Relaxed structures: amorphous SiO2/HfO2 with an oxide layer of 50% Ca and 50% Mo

Each slab has the added oxide between SiO2 below and HfO2 above. Learned potentials melted, quenched and relaxed it. DFT then relaxed only its middle, for up to 12 steps.

A slab (Ca4Hf24Mo4O112Si24), relaxed in r2SCAN:
168
Lattice="10.5 0 0 0 10.5 0 0 0 30" pbc="T T F"
O 3.506 0.895 5.353
O 6.03 0.002 5.481
O 0.724 1.404 5.504
O 8.492 1.073 5.582
O 3.828 8.836 5.793
Si 4.524 10.298 6.017
Si 2.151 1.126 6.236
Si 7.138 0.727 6.426
Si 9.848 1.529 6.361
O 7.426 4.479 6.41
O 1.508 7.546 6.354
O 4.62 3.964 6.466
O 1.972 4.996 6.563
O 9.909 5.659 6.644
O 9.697 3.078 6.768
Si 2.565 8.672 6.837
O 6.497 2.115 6.997
Si 0.924 6.165 7.028
O 1.912 10.171 6.958
O 2.488 2.455 7.132
Si 6.124 3.7 7.069
Si 3.104 3.962 7.133
Si 8.919 4.444 7.116
O 7.571 10.186 7.61
O 4.598 0.019 7.655
O 9.974 0.565 7.674
O 3.237 8.404 8.311
Si 8.942 10.105 8.492
O 6.092 4.233 8.612
O 3.309 4.565 8.598
O 0.801 6.593 8.597
O 8.658 4.427 8.734
O 9.435 8.549 8.727
Si 4.135 9.627 8.94
O 7.116 6.674 9.272
O 5.448 8.805 9.446
Si 4.699 4.693 9.462
Si 10.293 7.411 9.567
Si 8.085 5.476 9.816
O 8.862 0.3 9.936
O 4.737 6.232 9.967
Si 5.88 7.372 10.047
O 3.537 0.001 10.151
O 9.354 6.33 10.293
O 4.561 3.73 10.717
O 0.622 7.92 10.873
O 7.434 4.657 11.03
Si 8.551 0.614 11.486
O 6.272 7.749 11.58
O 8.211 2.18 11.658
O 7.159 10.317 11.736
Si 3.575 0.258 11.776
O 4.147 1.695 12.164
Si 7.582 3.559 12.222
O 2.063 0.165 12.329
Si 4.553 3.245 12.25
Si 6.194 9.188 12.328
O 9.842 0.141 12.374
Si 0.713 7.286 12.376
O 4.623 9.65 12.405
O 2.056 6.37 12.606
O 6.073 3.389 12.823
O 9.963 6.452 12.979
O 3.436 4.086 13.08
Si 0.719 10.253 13.173
O 8.616 4.16 13.29
O 0.925 8.613 13.294
Si 2.273 5.072 13.633
O 0.792 4.375 13.761
O 6.859 8.915 13.785
Si 9.793 5.085 13.899
O 0.774 0.242 14.692
O 7.932 1.518 14.766
Ca 2.592 8.054 15.034
O 4.486 1.08 15.136
O 2.647 5.745 15.054
O 9.419 5.367 15.426
O 4.822 8.114 15.549
Mo 6.448 8.702 15.559
O 5.146 5.042 16.086
O 0.522 8.204 16.162
O 7.445 7.474 16.253
O 6.468 10.226 16.443
Mo 7.947 1.458 16.456
O 2.758 9.813 16.558
Hf 0.523 10.034 16.604
Mo 3.815 0.769 16.66
Ca 7.511 4.993 16.736
Ca 0.718 5.871 16.652
O 9.104 10.47 16.8
O 2.563 1.967 16.931
O 6.447 2.482 16.921
O 9.135 2.717 16.953
Mo 3.811 5.437 17.111
O 2.885 7.049 17.163
O 2.389 4.386 17.286
O 4.688 0.928 18.296
O 4.716 6.15 18.574
O 0.566 1.469 18.683
O 4.249 3.696 18.725
O 7.472 6.466 18.688
O 0.702 6.688 18.746
O 0.857 9.373 18.651
O 7.756 1.321 18.789
Ca 9.307 7.93 18.834
Hf 2.165 2.817 18.888
O 7.66 3.886 18.862
O 0.481 4.011 18.855
O 7.424 9.128 18.919
Hf 6.033 2.526 19.027
O 4.213 8.824 18.954
Hf 2.313 7.93 19.057
Hf 9.388 2.628 19.166
Hf 5.996 7.786 19.314
O 2.607 1.172 20.124
Hf 0.657 0.07 20.325
Hf 4.216 10.409 20.321
Hf 4.246 5.096 20.388
Hf 7.701 5.294 20.371
Hf 0.601 5.396 20.358
O 2.597 6.408 20.367
Hf 7.725 10.459 20.365
O 5.871 1.126 20.507
O 9.454 1.22 20.632
O 9.381 6.388 20.569
O 2.427 3.876 20.7
O 5.907 3.82 20.764
O 9.401 3.886 20.825
O 5.897 6.397 20.774
O 2.365 9.169 20.787
O 9.495 9.242 20.752
O 5.91 9.119 20.893
O 0.682 5.033 22.468
O 4.168 5.034 22.469
O 7.672 5.033 22.464
O 0.681 10.284 22.472
O 4.176 10.282 22.476
O 7.68 10.283 22.478
O 0.682 2.507 22.671
O 4.179 2.506 22.669
O 7.683 2.508 22.666
O 0.675 7.758 22.664
O 4.175 7.758 22.67
O 7.677 7.757 22.661
Hf 2.43 3.624 22.957
Hf 5.929 3.623 22.95
Hf 9.433 3.622 22.953
Hf 2.425 8.875 22.957
Hf 5.927 8.875 22.96
Hf 9.428 8.875 22.956
Hf 7.674 6.287 24.049
Hf 0.681 1.036 24.06
Hf 4.181 1.037 24.06
Hf 7.682 1.04 24.06
Hf 0.675 6.289 24.054
Hf 4.173 6.285 24.054
O 2.426 4.995 24.43
O 5.922 4.994 24.419
O 9.426 4.997 24.42
O 2.428 10.244 24.432
O 5.93 10.245 24.433
O 9.435 10.244 24.43
O 2.432 2.187 24.487
O 5.933 2.187 24.48
O 9.431 2.187 24.487
O 2.422 7.437 24.483
O 5.927 7.434 24.482
O 9.423 7.437 24.481

A slab (Ca4Hf24Mo4O112Si24), relaxed in r2SCAN:
168
Lattice="10.5 0 0 0 10.5 0 0 0 30" pbc="T T F"
O 4.682 3.587 5.419
O 3.889 1.062 5.504
O 7.399 4.626 5.532
O 5.248 6.187 5.497
O 4.439 8.883 5.594
O 0.279 1.008 5.936
O 2.062 2.992 5.856
Si 5.783 4.693 5.915
Si 3.622 2.554 6.143
O 9.86 3.636 6.108
O 8.658 9.953 6.192
O 9.553 6.292 6.266
Si 5.192 7.603 6.292
Si 4.602 10.347 6.301
Si 0.587 2.57 6.428
Si 8.778 4.847 6.432
O 6.201 0.14 6.468
O 6.732 8.081 6.569
O 0.325 8.695 6.703
Si 10.162 10.208 6.733
Si 7.301 9.563 6.971
Si 10.303 7.266 7.357
O 5.727 4.439 7.507
O 4.367 7.405 7.662
O 3.867 2.398 7.762
O 4.069 10.345 7.846
O 0.714 2.523 8.044
O 8.222 4.952 7.979
O 1.017 6.368 7.973
O 10.142 0.188 8.288
O 9.318 7.638 8.601
O 7.586 9.566 8.574
Si 6.739 4.906 8.665
Si 4.22 1.172 8.788
Si 10.347 1.604 9.055
Si 4.479 6.776 9.135
O 5.842 1.414 9.209
O 8.723 2.049 9.155
O 3.335 5.601 9.151
Si 1.749 5.913 9.3
O 6.011 6.213 9.315
Si 8.649 8.759 9.613
Si 7.205 2.176 9.787
O 6.825 3.76 9.794
O 1.064 4.552 9.849
O 3.37 1.149 10.17
O 1.518 7.231 10.187
O 4.083 7.751 10.383
O 0.538 1.91 10.504
O 9.433 9.803 10.516
O 8.126 7.714 10.842
Si 1.043 3.431 10.977
Si 2.635 7.91 11.169
O 7.407 1.77 11.355
Si 3.429 1.838 11.643
O 2.513 3.177 11.599
O 2.211 9.345 11.627
O 4.93 2.137 12.056
O 10.466 3.908 12.055
Ca 0.29 10.319 12.053
Si 8.742 7.484 12.307
O 2.433 6.815 12.426
Si 6.399 1.764 12.601
O 10.345 7.837 12.633
O 8.679 5.89 12.713
O 2.819 1.047 12.974
Si 9.787 4.792 13.205
O 6.427 0.26 13.256
Si 1.147 7.063 13.362
O 7.912 8.385 13.437
O 9.035 0.327 13.698
O 6.683 2.916 13.715
O 0.503 5.635 13.935
Si 7.679 9.954 13.91
O 9.086 3.683 14.142
O 0.538 1.417 14.53
O 5.004 6.733 14.542
O 1.642 7.929 14.597
Mo 2.271 1.347 14.732
Mo 7.479 3.775 15.218
O 2.757 2.845 15.446
O 7.654 9.962 15.545
Hf 9.33 0.776 15.75
O 5.729 4.411 15.783
O 8.171 5.243 15.823
O 2.569 10.463 15.776
Mo 5.115 6.148 16.108
Ca 8.578 7.843 16.115
O 7.81 2.352 16.22
O 10.277 9.633 16.17
Hf 1.392 8.609 16.407
Ca 1.603 4.798 16.689
O 3.399 6.47 16.726
O 6.503 7.076 16.739
O 0.162 7.054 16.852
O 10.495 1.935 17.006
O 2.012 8.546 18.307
O 8.903 0.464 18.383
O 1.907 3.335 18.362
O 8.511 8.243 18.429
Ca 6.738 1.784 18.523
O 4.869 3.093 18.455
O 4.825 0.473 18.573
O 8.817 2.972 18.604
O 5.141 5.746 18.563
O 8.563 5.737 18.668
O 1.585 5.923 18.716
O 5.101 8.239 18.655
O 1.498 0.764 18.752
Mo 10.228 1.773 18.832
Hf 10.216 6.937 18.901
Hf 3.359 1.882 18.98
Hf 3.442 7.073 18.98
Hf 6.813 7.052 18.979
Hf 5.128 4.302 20.067
Hf 8.546 4.322 20.143
Hf 1.684 4.398 20.114
O 10.433 8.509 20.142
Hf 1.661 9.698 20.101
Hf 5.109 9.707 20.086
Hf 8.548 9.662 20.059
O 0.04 3.059 20.232
O 6.848 3.277 20.24
O 3.309 8.485 20.435
O 6.894 8.459 20.397
O 6.913 0.436 20.459
O 10.228 0.539 20.497
O 3.353 3.193 20.518
O 3.39 5.742 20.539
O 3.321 0.512 20.597
O 10.341 5.654 20.558
O 6.849 5.754 20.574
O 1.602 4.592 22.229
O 5.101 4.592 22.228
O 8.596 4.594 22.231
O 1.611 9.842 22.225
O 5.113 9.842 22.229
O 8.607 9.844 22.225
O 1.604 1.871 22.418
O 5.105 1.87 22.425
O 8.604 1.874 22.422
O 1.605 7.121 22.422
O 5.107 7.121 22.425
O 8.606 7.122 22.424
Hf 3.354 0.757 22.708
Hf 6.855 0.757 22.712
Hf 10.354 0.759 22.704
Hf 3.355 6.008 22.709
Hf 6.854 6.007 22.713
Hf 10.354 6.008 22.711
Hf 1.602 3.343 23.812
Hf 5.101 3.345 23.814
Hf 8.601 3.344 23.815
Hf 1.608 8.595 23.81
Hf 5.11 8.595 23.815
Hf 8.608 8.595 23.812
O 3.349 2.2 24.234
O 6.853 2.197 24.239
O 10.354 2.196 24.235
O 3.35 4.642 24.186
O 6.845 4.639 24.189
O 10.347 4.639 24.185
O 6.859 7.447 24.24
O 10.359 7.449 24.239
O 3.357 7.451 24.234
O 3.359 9.893 24.186
O 6.861 9.891 24.188
O 10.357 9.891 24.177

A slab (Ca4Hf24Mo4O112Si24), relaxed in r2SCAN:
168
Lattice="10.5 0 0 0 10.5 0 0 0 30" pbc="T T F"
O 6.951 3.549 5.415
O 6.337 0.711 5.485
O 8.089 6.135 5.741
O 4.456 2.57 5.786
O 9.718 8.455 5.798
Si 6.037 2.273 5.927
O 1.895 8.942 5.949
O 7.079 8.586 5.967
O 0.237 0.528 6.092
Si 8.378 7.651 6.333
O 2.039 2.406 6.423
Si 7.242 4.876 6.388
Si 0.393 9.435 6.391
Si 6.135 9.835 6.407
O 3.613 6.975 6.477
O 4.548 9.423 6.457
O 5.799 5.492 6.781
Si 3.227 8.515 6.804
O 9.952 2.892 6.913
Si 0.662 1.818 6.998
Si 3.451 2.865 7.042
O 3.433 4.455 7.324
Si 4.321 5.8 7.347
O 6.229 2.314 7.524
O 8.01 4.345 7.732
O 8.595 7.397 7.921
O 6.647 10.227 7.904
O 0.296 9.447 8.004
Si 8.977 3.139 8.196
O 2.76 8.645 8.378
Si 6.831 1.205 8.525
O 3.767 2.085 8.459
O 0.946 1.65 8.609
O 8.358 1.677 8.627
O 4.397 6.359 8.844
Si 1.286 8.733 9.066
O 0.512 7.299 9.243
Si 9.364 7.311 9.346
O 9.91 3.558 9.467
Si 0.709 2.657 9.849
Si 3.599 2.974 9.839
O 4.737 4.084 9.91
O 6.079 1.104 10.003
O 2.07 3.54 9.984
O 8.859 8.636 10.143
Si 4.871 5.688 10.257
O 1.519 9.646 10.349
O 9.261 6.066 10.405
O 6.312 5.977 10.789
O 3.841 2.031 11.116
Si 5.012 0.915 11.247
O 0.461 1.972 11.286
O 4.082 10.068 11.312
O 3.709 5.984 11.361
Si 2.524 9.678 11.631
Si 8.919 8.845 11.742
Si 10.072 6.1 11.857
O 1.205 5.895 11.986
O 9.591 10.257 12.035
O 2.546 8.196 12.193
Ca 7.275 4.757 12.301
O 7.399 8.835 12.343
Si 2.642 6.618 12.359
O 9.741 7.609 12.421
Si 0.212 0.825 12.458
O 1.673 0.116 12.638
O 5.787 1.14 12.642
O 9.503 4.866 12.681
Ca 0.852 3.625 13.322
O 10.163 1.72 13.662
O 6.354 6.34 13.787
O 6.281 3.426 13.911
O 3.029 6.414 13.899
Mo 6.786 8.071 13.936
Si 6.189 1.821 14.072
O 2.451 1.933 14.284
O 7.591 1.123 14.512
O 5.383 8.898 14.569
O 1.522 4.734 15.127
O 8.002 8.2 15.105
O 5.048 1.459 15.228
O 8.076 4.991 15.168
Si 2.896 5.561 15.3
O 4.389 4.86 15.385
O 10.34 10.339 15.432
Mo 9.21 1.086 15.556
Mo 6.378 4.844 15.575
Mo 3.252 1.56 15.743
O 9.879 2.595 16.166
Ca 10.101 4.843 16.361
O 2.734 0.007 16.459
Ca 4.586 8.029 16.502
O 6.313 6.306 16.65
O 2.772 6.602 16.567
O 2.733 2.925 16.726
O 6.56 3.494 16.715
O 8.335 0.516 17.078
O 0.851 4.941 18.336
O 8.63 5 18.254
O 6.109 8.48 18.343
O 8.641 8.319 18.442
O 3.483 8.451 18.394
O 1.02 1.378 18.509
O 3.583 1.375 18.524
O 0.982 8.416 18.489
O 6.431 1.406 18.609
O 3.352 4.864 18.596
Hf 7.478 10.048 18.641
Hf 7.275 3.297 18.689
Hf 2.276 6.664 18.656
Hf 2.312 10.162 18.737
Hf 2.366 3.095 18.799
O 6.154 4.962 18.783
Hf 7.425 6.672 18.759
O 9.014 2.957 19.707
Hf 10.085 4.91 19.89
Hf 10.107 8.373 19.923
O 9.014 10.325 19.912
Hf 4.941 1.368 20.032
Hf 10.281 1.399 20.048
Hf 4.844 8.44 20.019
Hf 4.707 4.919 20.107
O 8.948 6.598 20.193
O 3.683 6.726 20.204
O 3.735 3.092 20.322
O 3.708 10.142 20.268
O 0.993 3.206 20.437
O 0.967 6.607 20.375
O 1.022 10.136 20.45
O 6.278 10.095 20.438
O 6.264 3.142 20.485
O 6.262 6.821 20.456
O 5.107 1.414 22.128
O 10.358 1.414 22.122
O 5.107 4.913 22.129
O 10.358 4.915 22.123
O 5.108 8.413 22.128
O 10.359 8.413 22.124
O 2.385 1.409 22.324
O 7.633 1.409 22.324
O 2.385 4.909 22.322
O 7.634 4.91 22.323
O 2.387 8.409 22.32
O 7.636 8.408 22.324
Hf 1.273 3.159 22.607
Hf 6.522 3.159 22.612
Hf 1.273 6.659 22.606
Hf 6.522 6.659 22.612
Hf 1.274 10.159 22.607
Hf 6.523 10.158 22.613
Hf 3.858 1.407 23.713
Hf 9.111 1.408 23.707
Hf 3.857 4.908 23.712
Hf 9.11 4.909 23.709
Hf 3.858 8.407 23.711
Hf 9.111 8.407 23.71
O 2.713 3.16 24.134
O 5.154 3.161 24.086
O 7.965 3.159 24.134
O 10.405 3.16 24.079
O 2.712 6.659 24.134
O 5.154 6.662 24.086
O 7.965 6.658 24.137
O 10.406 6.662 24.081
O 2.713 10.158 24.135
O 5.154 10.161 24.085
O 7.965 10.158 24.136
O 10.405 10.162 24.08

A slab (Ca4Hf24Mo4O112Si24), relaxed in r2SCAN:
168
Lattice="10.5 0 0 0 10.5 0 0 0 30" pbc="T T F"
O 7.549 8.555 5.333
O 9.002 6.321 5.514
O 10.416 8.448 5.47
O 5.518 10.246 5.677
O 6.22 2.295 5.865
Si 8.935 7.883 5.874
O 3.552 1.296 5.974
O 8.865 1.651 6.058
O 2.024 6.709 6.127
O 2.268 9.375 6.086
O 0.997 1.225 6.203
O 8.237 4.099 6.324
O 0.493 4.634 6.273
Si 5.123 1.172 6.355
Si 1.264 8.144 6.373
Si 6.49 9.203 6.412
Si 9.44 5.14 6.543
Si 2.34 0.419 6.609
Si 7.66 2.62 6.577
Si 10.136 1.412 7.028
Si 1.809 5.321 6.993
O 3.163 4.462 7.295
O 5.609 8.139 7.267
O 8.773 8.165 7.483
O 7.305 10.165 7.46
O 9.89 0.076 7.906
O 0.75 8.021 7.923
O 5.156 1.197 7.993
O 9.471 5.821 8.02
O 10.246 2.674 8.056
O 2.434 0.303 8.219
O 7.465 2.416 8.181
Si 8.641 9.618 8.185
O 1.423 5.681 8.546
O 5.323 3.706 8.693
Si 4.047 4.688 8.687
O 4.529 6.225 8.699
Si 0.167 6.698 8.719
Si 5.025 7.752 8.743
Si 6.013 2.256 8.89
O 3.753 8.69 9.16
Si 2.838 9.983 9.541
Si 10.304 2.832 9.649
O 6.258 7.843 9.806
O 8.424 9.439 9.753
O 1.336 2.551 10.121
O 3.292 4.332 10.071
O 10.329 7.139 10.201
O 9.914 4.286 10.29
O 6.192 1.774 10.418
O 9.308 1.778 10.369
O 1.468 9.701 10.402
O 3.733 0.416 10.508
Si 7.332 8.673 10.684
Si 2.335 3.474 11.025
O 6.505 9.789 11.469
Si 9.82 7.365 11.717
O 8.261 7.808 11.688
Si 6.379 0.865 11.765
O 1.437 4.465 11.943
Si 10.314 4.476 11.879
Si 3.545 0.925 12.037
Si 9.274 1.679 11.991
O 3.122 2.478 12.006
Si 1.002 9.909 11.956
O 10.361 0.516 12.339
O 0.327 8.473 12.396
O 7.771 1.323 12.486
O 9.856 5.913 12.457
O 9.695 3.143 12.607
O 5.034 0.929 12.689
O 2.39 10.439 12.708
O 6.305 7.142 14.171
O 1.494 2.552 14.379
O 5.951 3.017 14.662
O 6.302 9.695 15.516
Mo 5.893 7.981 15.584
O 9.027 8.334 15.648
O 4.095 7.897 15.927
O 9.573 2.474 15.972
Mo 0.909 2.553 15.953
O 9.101 5.433 15.955
O 4.276 1.532 16.19
Mo 5.515 2.781 16.265
O 0.853 7.175 16.54
Mo 9.596 7.015 16.642
Ca 8.362 10.374 16.581
Ca 3.053 5.935 16.666
Ca 3.537 10.046 16.662
O 1.459 1.051 16.762
O 1.335 4.104 16.776
O 4.524 4.252 16.86
O 6.942 4.208 16.967
O 6.884 1.587 17.145
O 6.733 7.341 17.054
Hf 8.812 3.866 17.354
O 9.243 7.638 18.332
O 9.854 5.309 18.403
O 10.165 10.13 18.533
O 10.213 2.64 18.626
O 7.494 9.687 18.602
O 2.402 9.868 18.575
Hf 5.902 4.621 18.707
O 2.115 6.043 18.718
O 4.759 6.368 18.661
O 5.007 9.737 18.657
O 5.132 2.635 18.81
O 2.297 2.697 18.817
Ca 1.079 8.1 18.78
Hf 1.183 0.939 19.008
Hf 6.27 0.87 19.013
Hf 1.138 4.348 19.095
Hf 6.37 7.924 19.098
O 7.758 3.516 19.22
O 7.233 6.02 19.381
Hf 8.985 9.701 20.136
Hf 9.043 6.397 20.177
O 7.833 0.987 20.312
Hf 9.074 2.597 20.345
Hf 3.704 2.689 20.313
Hf 3.534 6.259 20.306
Hf 3.66 9.684 20.272
O 2.579 8.004 20.473
O 7.795 8.079 20.544
O 2.559 0.925 20.564
O 2.502 4.435 20.631
O 5.059 4.486 20.649
O 5.09 0.936 20.73
O 10.384 0.97 20.716
O 10.193 4.477 20.714
O 5.094 7.996 20.712
O 10.299 7.975 20.675
O 3.917 2.732 22.389
O 9.17 2.736 22.379
O 3.919 6.229 22.389
O 9.17 6.228 22.379
O 3.923 9.729 22.387
O 9.173 9.728 22.379
O 1.197 2.724 22.581
O 6.444 2.728 22.584
O 1.197 6.224 22.583
O 6.446 6.227 22.585
O 1.2 9.725 22.578
O 6.447 9.727 22.58
Hf 0.087 0.973 22.863
Hf 5.335 0.976 22.873
Hf 0.084 4.474 22.866
Hf 5.332 4.478 22.874
Hf 0.087 7.973 22.864
Hf 5.335 7.977 22.872
Hf 2.668 2.723 23.973
Hf 7.922 2.727 23.967
Hf 2.669 6.223 23.973
Hf 7.923 6.225 23.968
Hf 2.67 9.723 23.971
Hf 7.924 9.725 23.965
O 3.965 0.977 24.344
O 9.217 0.979 24.333
O 3.963 4.478 24.347
O 9.216 4.479 24.34
O 3.965 7.976 24.344
O 9.217 7.976 24.335
O 1.523 0.972 24.394
O 6.778 0.976 24.394
O 1.522 4.472 24.396
O 6.775 4.477 24.397
O 1.523 7.975 24.395
O 6.777 7.978 24.395

A slab (Ca4Hf24Mo4O112Si24), relaxed in r2SCAN:
168
Lattice="10.5 0 0 0 10.5 0 0 0 30" pbc="T T F"
O 5.884 4.93 5.366
O 6.747 2.186 5.453
O 7.482 9.965 5.519
O 4.007 6.961 5.651
O 6.456 7.503 5.664
O 4.28 2.982 5.815
O 2.395 1.121 5.935
O 2.08 8.963 5.859
Si 5.82 3.424 6.022
O 1.711 3.65 6.019
O 1.597 6.34 5.988
Si 5.43 6.338 6.094
Si 7.099 0.85 6.319
Si 2.645 7.499 6.34
Si 7.484 8.54 6.33
O 9.919 5.189 6.438
O 8.898 7.745 6.377
Si 2.865 2.581 6.455
Si 1.023 4.974 6.63
Si 1.762 10.338 6.689
O 0.201 0.15 7.019
O 5.765 0.5 7.219
O 8.332 1.097 7.339
Si 9.241 6.435 7.267
O 6.34 3.605 7.563
O 5.428 6.012 7.709
O 2.886 7.628 7.945
O 7.07 8.876 7.878
O 7.943 5.783 7.959
Si 9.657 0.679 8.149
O 3.097 2.569 8.055
O 2.472 10.2 8.133
O 1.308 4.886 8.232
Si 6.574 5.019 8.346
O 10.321 6.966 8.389
Si 6.027 9.979 8.469
O 10.076 2.051 8.944
Si 3.154 8.936 8.867
O 4.735 9.194 8.997
Si 2.564 3.717 9.092
O 9.454 10.006 9.262
Si 0.319 5.781 9.418
O 3.685 4.717 9.544
O 6.575 0.19 9.806
O 9.847 4.552 9.754
O 6.299 4.904 9.906
Si 10.399 3.025 10.191
O 1.554 3.192 10.18
O 2.484 8.811 10.291
Si 4.863 4.858 10.733
O 1.081 6.285 10.72
Si 9.633 9.648 10.847
O 9.807 8.055 11.169
O 0.539 10.318 11.33
Si 6.809 0.189 11.415
O 4.811 3.37 11.399
O 9.88 2.542 11.547
Si 1.939 9.539 11.631
O 4.621 6.051 11.698
O 8.291 10.072 11.657
O 6.88 1.732 11.891
Si 0.457 7.198 11.969
O 3.046 0.029 12.207
O 5.625 9.995 12.318
O 1.571 8.236 12.546
Si 5.724 2.716 12.56
Si 4.356 0.162 13.191
O 10.392 6.309 13.152
Ca 8.746 2.734 13.272
O 6.637 3.779 13.297
O 4.746 1.723 13.394
Ca 4.836 6.525 13.8
O 7.083 6.317 14.255
O 9.029 4.56 14.519
O 3.924 9.99 14.578
O 1.092 4.598 14.746
Si 10.263 5.598 14.651
O 9.544 1.219 14.817
Mo 7.004 4.763 15.172
O 5.27 4.736 15.332
O 7.312 10.177 15.405
O 3.22 6.589 15.451
O 1.868 1.735 15.636
O 7.295 2.62 15.562
Ca 7.946 7.914 15.672
O 10.158 6.681 15.836
Mo 8.192 1.104 15.904
O 5.67 7.663 16.096
O 1.008 9.234 16.119
Hf 2.609 10.317 16.137
Mo 1.415 3.413 16.151
O 7.593 5.227 16.747
Mo 4.151 7.152 16.813
O 10.469 3.41 17.062
O 2.67 4.15 17.096
O 3.287 8.606 17.304
O 8.96 8.592 17.494
O 8.725 1.011 17.602
Hf 0.384 8.043 17.59
O 3.3 0.655 17.749
O 4.341 6.025 18.204
O 1.643 6.327 18.883
O 0.954 9.473 18.852
Ca 8.216 4.871 19.015
O 6.88 6.706 19.145
O 1.763 3.074 19.25
O 4.333 3.08 19.174
O 6.75 9.981 19.159
O 7.17 2.841 19.252
Hf 3.035 4.772 19.253
Hf 8.062 8.316 19.31
Hf 3.112 1.541 19.429
O 9.705 7.139 19.438
Hf 8.103 1.062 19.573
O 9.889 1.595 20.265
O 9.078 9.761 20.331
O 9.892 4.686 20.499
Hf 0.625 6.424 20.641
O 4.535 8.212 20.569
O 4.546 1.041 20.695
Hf 5.788 3.104 20.674
O 4.473 4.969 20.689
Hf 0.503 10.027 20.672
Hf 0.491 3.122 20.794
Hf 5.686 6.561 20.75
Hf 5.586 9.831 20.823
O 1.806 1.153 21.107
O 6.955 4.748 21.199
O 1.896 4.804 21.162
O 1.37 8.251 21.246
O 7.01 1.256 21.272
O 7.056 8.243 21.254
O 0.58 2.992 22.875
O 5.831 2.992 22.869
O 0.582 6.491 22.864
O 5.833 6.492 22.862
O 0.584 10.005 22.865
O 5.835 10.002 22.867
O 3.105 2.991 23.069
O 8.356 2.995 23.072
O 3.104 6.489 23.053
O 8.355 6.497 23.06
O 3.108 9.995 23.055
O 8.358 9.998 23.063
Hf 1.993 8.243 23.342
Hf 7.243 8.247 23.35
Hf 1.988 1.242 23.355
Hf 7.24 1.246 23.357
Hf 1.988 4.739 23.354
Hf 7.24 4.745 23.351
Hf 4.573 6.489 24.441
Hf 9.824 6.495 24.447
Hf 4.574 9.992 24.446
Hf 9.828 9.996 24.449
Hf 4.576 2.99 24.451
Hf 9.824 2.994 24.458
O 0.616 1.242 24.828
O 5.864 1.244 24.826
O 0.615 4.747 24.826
O 5.864 4.744 24.818
O 0.616 8.247 24.809
O 5.864 8.243 24.814
O 3.425 1.238 24.881
O 8.677 1.245 24.885
O 3.426 4.745 24.877
O 8.675 4.75 24.88
O 3.425 8.24 24.867
O 8.677 8.246 24.878
